Relaxed crystal structures

K3Os2O8 (C2/m), relaxed in r2SCAN:
{"group": "C2/m", "cell": {"a": 10.416, "b": 5.954, "c": 7.963, "beta": 116.57}, "sites": [["K", "2a", 0, 0, 0], ["K", "4i", 0.1992, 0, 0.5933], ["Os", "4i", 0.402, 0, 0.2119], ["O", "4i", 0.2733, 0, 0.2998], ["O", "4i", 0.31, 0, 0.9646], ["O", "8j", 0.0154, 0.2634, 0.2977]]}

K2NaFeO3 (Cmce), relaxed in r2SCAN:
{"group": "Cmce", "cell": {"a": 11.342, "b": 6.653, "c": 12.255}, "sites": [["Na", "8d", 0.2467, 0, 0], ["K", "8e", 0.25, 0.5021, 0.25], ["K", "8f", 0, 0.5634, 0.1946], ["Fe", "8f", 0, 0.1686, 0.0561], ["O", "8f", 0, 0.8903, 0.0972], ["O", "16g", 0.1403, 0.2741, 0.1108]]}

Cs4K2CuSi2O8 (P42/mnm), relaxed in r2SCAN:
{"group": "P4_2/mnm", "cell": {"a": 10.468, "c": 6.105}, "sites": [["Cs", "8i", 0.1382, 0.6143, 0], ["K", "4f", 0.3973, 0.3973, 0], ["Cu", "2a", 0, 0, 0], ["Si", "4f", 0.1756, 0.1756, 0], ["O", "8i", 0.1477, 0.3285, 0], ["O", "8j", 0.1015, 0.1015, 0.207]]}

K4IrO5 (C2), relaxed in r2SCAN:
{"group": "I2", "cell": {"a": 7.589, "b": 5.644, "c": 8.471, "beta": 91.71}, "sites": [["K", "4c", 0.2887, -0.0389, 0.121], ["K", "4c", 0.0893, 0, 0.694], ["Ir", "2a", 0, 0.4529, 0], ["O", "2a", 0, 0.1285, 0], ["O", "4c", 0.2537, 0.4522, 0.0736], ["O", "4c", 0.0626, 0.5833, 0.8143]]}

K2Ca2IrO6 (C2/m), relaxed in r2SCAN:
{"group": "C2/m", "cell": {"a": 5.801, "b": 9.75, "c": 6.47, "beta": 107.09}, "sites": [["K", "4g", 0, 0.1699, 0], ["Ca", "4h", 0, 0.3366, 0.5], ["Ir", "2c", 0, 0, 0.5], ["O", "4i", 0.2194, 0, 0.3216], ["O", "8j", 0.1985, 0.1445, 0.6758]]}
